Relaxed structures: Fm-3m LiBr(100) on Immm CsS(101)

8 cells of LiBr(100) on 3 of CsS(101), with [01-1] along [010]; the film is strained by +0.0% and −4.7% in the plane and +1.8% along its normal. The learned potential PET-MAD placed the film on the substrate, for up to three pairs of terminations. DFT then relaxed up to 6 Å on each side of the interface, with the rest of the substrate held and the rest of the film rigid, and the same atoms of each slab alone.

The interface (56 Br, 30 Cs, 56 Li and 30 S atoms), relaxed in r2SCAN+rVV10:
172
Lattice="4.2618 5.9651 0 -14.6544 5.9651 0 0 0 53.76" pbc="T T F"
Cs -6.674 4.771 6.886
Cs -0.369 4.771 6.886
Cs -8.718 10.736 6.886
S -4.838 2.15 8.004
S 1.467 2.15 8.004
S -3.601 3.867 7.99
S 2.705 3.867 7.99
S -6.882 8.115 8.004
S -5.644 9.832 7.99
Cs -1.696 1.216 9.157
Cs -10.045 7.181 9.157
Cs -3.74 7.181 9.157
Cs -4.605 3.295 11.252
Cs 1.7 3.295 11.252
Cs -6.649 9.26 11.252
S -1.478 2.35 12.435
S -11.051 6.602 12.435
S -4.746 6.602 12.435
S 1.56 6.602 12.435
S -9.827 8.315 12.435
S -3.522 8.315 12.435
Cs -7.921 5.659 13.611
Cs -1.615 5.659 13.611
Cs -9.964 11.624 13.611
Cs -2.521 1.801 15.704
Cs -10.87 7.766 15.704
Cs -4.564 7.766 15.704
S 0.61 0.858 16.879
S -8.963 5.11 16.879
S -2.658 5.11 16.879
S 3.648 5.11 16.879
S -7.739 6.823 16.879
S -1.434 6.823 16.879
Cs -5.832 4.167 18.055
Cs 0.473 4.167 18.055
Cs -7.876 10.132 18.055
Cs -0.432 0.309 20.148
Cs -8.781 6.274 20.148
Cs -2.476 6.274 20.148
S -6.875 3.618 21.323
S -0.569 3.618 21.323
S -11.956 5.331 21.323
S -5.651 5.331 21.323
S 0.655 5.331 21.323
S -8.918 9.583 21.323
Cs -12.104 8.649 22.528
Cs -3.749 2.678 22.556
Cs -5.799 8.648 22.557
Cs -6.653 4.771 24.619
Cs -0.363 4.78 24.606
Cs -8.709 10.742 24.613
S -13.129 8.097 25.829
S -11.893 9.816 25.815
S -4.766 2.126 25.884
S -3.524 3.838 25.856
S -6.804 8.088 25.895
S -5.562 9.801 25.867
Cs -10 7.158 26.749
Cs -3.672 7.142 26.77
Cs -1.653 1.196 26.907
Br -7.518 3.073 30.114
Li -4.867 3.443 30.097
Br -10.671 5.363 30.143
Br -5.373 6.073 30.108
Li -5.936 8.712 30.14
Br 0.84 1.597 30.192
Br -2.239 3.816 30.157
Br 2.992 4.606 30.19
Br -0.109 6.8 30.158
Br -8.562 8.314 30.151
Li 0.384 4.198 30.326
Li -8.004 5.686 30.359
Li -11.217 7.979 30.442
Li -9.033 10.926 30.35
Li -2.722 6.414 30.466
Li -1.772 1.229 30.557
Li 0.87 1.604 32.926
Li -7.522 3.096 32.877
Li -2.279 3.838 32.911
Li 2.995 4.577 32.923
Li -10.654 5.311 32.892
Li -5.398 6.069 32.875
Li -0.14 6.833 32.91
Li -8.508 8.315 32.894
Br -4.898 3.466 32.961
Br 0.362 4.213 33.006
Br -8.024 5.7 32.984
Br -2.765 6.447 33.021
Br -11.154 7.936 33.026
Br -5.889 8.68 32.951
Br -9.024 10.919 33.005
Br -1.768 1.229 33.072
Li -1.764 1.227 35.765
Br 0.867 1.6 35.765
Br -7.526 3.091 35.765
Li -4.895 3.464 35.765
Br -2.264 3.837 35.765
Li 0.367 4.21 35.765
Br 2.998 4.583 35.765
Br -10.657 5.328 35.765
Li -8.026 5.701 35.765
Br -5.395 6.074 35.765
Li -2.764 6.447 35.765
Br -0.133 6.82 35.765
Li -11.157 7.938 35.765
Br -8.526 8.311 35.765
Li -5.895 8.684 35.765
Li -9.026 10.921 35.765
Br -1.764 1.227 38.535
Li 0.867 1.6 38.535
Li -7.526 3.091 38.535
Br -4.895 3.464 38.535
Li -2.264 3.837 38.535
Br 0.367 4.21 38.535
Li 2.998 4.583 38.535
Li -10.657 5.328 38.535
Br -8.026 5.701 38.535
Li -5.395 6.074 38.535
Br -2.764 6.447 38.535
Li -0.133 6.82 38.535
Br -11.157 7.938 38.535
Li -8.526 8.311 38.535
Br -5.895 8.684 38.535
Br -9.026 10.921 38.535
Li -1.764 1.227 41.304
Br 0.867 1.6 41.304
Br -7.526 3.091 41.304
Li -4.895 3.464 41.304
Br -2.264 3.837 41.304
Li 0.367 4.21 41.304
Br 2.998 4.583 41.304
Br -10.657 5.328 41.304
Li -8.026 5.701 41.304
Br -5.395 6.074 41.304
Li -2.764 6.447 41.304
Br -0.133 6.82 41.304
Li -11.157 7.938 41.304
Br -8.526 8.311 41.304
Li -5.895 8.684 41.304
Li -9.026 10.921 41.304
Br -1.755 1.224 44.025
Br -4.886 3.461 44.025
Br 0.376 4.207 44.025
Br -8.016 5.698 44.025
Br -2.755 6.444 44.025
Br -11.147 7.935 44.025
Br -5.886 8.681 44.025
Br -9.016 10.918 44.025
Li 0.882 1.603 44.12
Li -7.51 3.094 44.12
Li -2.249 3.84 44.12
Li 3.013 4.585 44.12
Li -10.641 5.331 44.12
Li -5.38 6.077 44.12
Li -0.118 6.822 44.12
Li -8.51 8.313 44.12
Li -1.77 1.232 46.596
Li -4.901 3.469 46.596
Li 0.361 4.215 46.596
Li -8.032 5.706 46.596
Li -2.77 6.452 46.596
Li -11.163 7.943 46.596
Li -5.901 8.688 46.596
Li -9.032 10.925 46.596
Br 0.861 1.603 46.85
Br -7.532 3.094 46.85
Br -2.27 3.839 46.85
Br 2.992 4.585 46.85
Br -10.662 5.331 46.85
Br -5.401 6.076 46.85
Br -0.139 6.822 46.85
Br -8.532 8.313 46.85

The strained slab of Fm-3m LiBr(100) alone (56 Br and 56 Li atoms), relaxed in r2SCAN+rVV10:
112
Lattice="4.2618 5.9651 0 -14.6544 5.9651 0 0 0 30.24" pbc="T T F"
Br 0.868 1.603 6.802
Br -7.529 3.092 6.796
Br -2.266 3.836 6.804
Br 2.998 4.582 6.8
Br -10.656 5.33 6.798
Br -5.395 6.078 6.799
Br -0.132 6.823 6.805
Br -8.526 8.31 6.796
Li -1.765 1.227 7.057
Li -4.899 3.469 7.061
Li 0.362 4.212 7.056
Li -8.026 5.704 7.053
Li -2.762 6.444 7.055
Li -11.164 7.944 7.053
Li -5.903 8.69 7.053
Li -9.025 10.926 7.052
Li 0.866 1.603 9.532
Li -7.527 3.095 9.503
Li -2.266 3.842 9.528
Li 2.996 4.587 9.526
Li -10.658 5.334 9.523
Li -5.395 6.077 9.52
Li -0.134 6.824 9.53
Li -8.526 8.315 9.512
Br -1.764 1.229 9.641
Br -4.896 3.466 9.628
Br 0.367 4.211 9.631
Br -8.027 5.703 9.629
Br -2.763 6.449 9.637
Br -11.159 7.943 9.635
Br -5.896 8.687 9.628
Br -9.028 10.923 9.631
Li -1.767 1.229 12.359
Br 0.864 1.602 12.359
Br -7.529 3.093 12.359
Li -4.898 3.466 12.359
Br -2.267 3.839 12.359
Li 0.364 4.212 12.359
Br 2.995 4.585 12.359
Br -10.659 5.33 12.359
Li -8.029 5.703 12.359
Br -5.398 6.076 12.359
Li -2.767 6.449 12.359
Br -0.136 6.822 12.359
Li -11.159 7.94 12.359
Br -8.529 8.313 12.359
Li -5.898 8.686 12.359
Li -9.029 10.922 12.359
Br -1.767 1.229 15.129
Li 0.864 1.602 15.129
Li -7.529 3.093 15.129
Br -4.898 3.466 15.129
Li -2.267 3.839 15.129
Br 0.364 4.212 15.129
Li 2.995 4.585 15.129
Li -10.659 5.33 15.129
Br -8.029 5.703 15.129
Li -5.398 6.076 15.129
Br -2.767 6.449 15.129
Li -0.136 6.822 15.129
Br -11.159 7.94 15.129
Li -8.529 8.313 15.129
Br -5.898 8.686 15.129
Br -9.029 10.922 15.129
Li -1.767 1.229 17.898
Br 0.864 1.602 17.898
Br -7.529 3.093 17.898
Li -4.898 3.466 17.898
Br -2.267 3.839 17.898
Li 0.364 4.212 17.898
Br 2.995 4.585 17.898
Br -10.659 5.33 17.898
Li -8.029 5.703 17.898
Br -5.398 6.076 17.898
Li -2.767 6.449 17.898
Br -0.136 6.822 17.898
Li -11.159 7.94 17.898
Br -8.529 8.313 17.898
Li -5.898 8.686 17.898
Li -9.029 10.922 17.898
Br -1.758 1.226 20.619
Br -4.888 3.463 20.619
Br 0.373 4.209 20.619
Br -8.019 5.7 20.619
Br -2.757 6.446 20.619
Br -11.15 7.937 20.619
Br -5.888 8.682 20.619
Br -9.019 10.919 20.619
Li 0.879 1.605 20.714
Li -7.513 3.096 20.714
Li -2.252 3.842 20.714
Li 3.01 4.587 20.714
Li -10.644 5.333 20.714
Li -5.382 6.078 20.714
Li -0.121 6.824 20.714
Li -8.513 8.315 20.714
Li -1.773 1.234 23.19
Li -4.904 3.471 23.19
Li 0.358 4.216 23.19
Li -8.034 5.708 23.19
Li -2.773 6.453 23.19
Li -11.165 7.945 23.19
Li -5.904 8.69 23.19
Li -9.034 10.927 23.19
Br 0.858 1.604 23.444
Br -7.534 3.096 23.444
Br -2.273 3.841 23.444
Br 2.989 4.587 23.444
Br -10.665 5.332 23.444
Br -5.403 6.078 23.444
Br -0.142 6.824 23.444
Br -8.534 8.315 23.444
